Relaxed point defects in InZr4N3 (P63/mmc)

Each is one defect in a periodic cell, named by the atoms that it adds and removes. Nearby atoms may have rearranged, and its site needn't be the most stable one. Unless it was free, the lattice is the bulk crystal's, which may come from another functional.

One N vacancy (In14N41Zr56), relaxed in r2SCAN:
111
Lattice="-8.1483 -2.8227 0 6.5187 -5.6453 0 0 0 25.5925" pbc="T T T"
N -3.269 -5.637 -0.002
N 0.003 -5.633 0.002
N 3.247 -5.649 0.002
N -4.877 -2.819 -0.002
N -1.632 -2.835 -0.002
N 1.639 -2.831 0.002
Zr -3.259 -3.764 1.34
Zr 1.617 -6.59 1.352
Zr -1.624 -6.538 1.375
Zr -6.48 -3.792 1.375
Zr 0.004 -3.751 1.352
Zr 3.269 -3.773 1.352
Zr -1.674 -0.96 1.375
N 0.008 -7.526 2.635
N -4.887 -4.704 2.638
N -1.631 -4.702 2.638
N 1.63 -4.704 2.63
N 4.883 -4.698 2.635
N -3.26 -1.884 2.638
N -0.003 -1.89 2.635
Zr -3.257 -5.651 3.907
Zr -0.002 -5.65 3.908
Zr 3.264 -5.645 3.908
Zr -4.895 -2.822 3.907
Zr -1.626 -2.818 3.907
Zr 1.627 -2.819 3.908
Zr 0 0 3.883
In -1.631 -6.591 6.398
In 1.631 -6.588 6.399
In -6.522 -3.76 6.398
In -3.259 -3.764 6.4
In -0.002 -3.763 6.399
In 3.261 -3.762 6.399
In -1.625 -0.94 6.398
Zr -3.259 -5.646 8.893
Zr 0 -5.646 8.893
Zr 3.26 -5.645 8.893
Zr -4.889 -2.822 8.893
Zr -1.629 -2.822 8.893
Zr 1.629 -2.823 8.893
Zr 0 0 8.893
N 0 -7.527 10.167
N -4.889 -4.705 10.166
N -1.629 -4.704 10.166
N 1.63 -4.704 10.167
N 4.889 -4.705 10.167
N -3.26 -1.881 10.166
N 0.001 -1.882 10.167
Zr -1.63 -6.586 11.435
Zr 1.629 -6.586 11.435
Zr -6.518 -3.763 11.435
Zr -3.259 -3.764 11.434
Zr 0 -3.763 11.435
Zr 3.259 -3.764 11.435
Zr -1.629 -0.941 11.435
N -3.259 -5.645 12.796
N 0 -5.645 12.796
N 3.259 -5.645 12.796
N -4.889 -2.823 12.796
N -1.63 -2.823 12.796
N 1.63 -2.823 12.796
N 0 0 12.796
Zr 0 -7.527 14.157
Zr -4.889 -4.704 14.158
Zr -1.63 -4.705 14.158
Zr 1.63 -4.704 14.159
Zr 4.889 -4.705 14.157
Zr -3.259 -1.882 14.158
Zr 0.001 -1.882 14.157
N -1.63 -6.586 15.426
N 1.63 -6.587 15.427
N -6.518 -3.763 15.426
N -3.259 -3.764 15.426
N -0.001 -3.764 15.427
N 3.26 -3.763 15.427
N -1.629 -0.941 15.426
Zr -3.259 -5.645 16.7
Zr 0 -5.646 16.7
Zr 3.26 -5.646 16.7
Zr -4.889 -2.823 16.7
Zr -1.63 -2.822 16.7
Zr 1.63 -2.822 16.7
Zr 0 0 16.699
In -0.005 -7.528 19.195
In -4.89 -4.706 19.193
In -1.628 -4.705 19.193
In 1.63 -4.704 19.193
In 4.892 -4.708 19.195
In -3.26 -1.88 19.193
In 0.002 -1.877 19.195
Zr -0.004 -5.65 21.686
Zr -3.256 -5.649 21.685
Zr 3.266 -5.646 21.686
Zr -4.894 -2.823 21.685
Zr -1.628 -2.818 21.685
Zr 1.627 -2.817 21.686
Zr 0 0 21.71
N -1.627 -6.578 22.957
N 1.631 -6.584 22.954
N -6.513 -3.77 22.957
N -3.259 -3.764 22.963
N 0.001 -3.766 22.954
N 3.257 -3.764 22.954
N -1.638 -0.942 22.957
Zr 0.044 -7.508 24.217
Zr -4.898 -4.695 24.241
Zr -1.633 -4.717 24.241
Zr 4.851 -4.676 24.217
Zr -3.246 -1.878 24.241
Zr -0.006 -1.93 24.217
Zr 1.63 -4.704 24.252
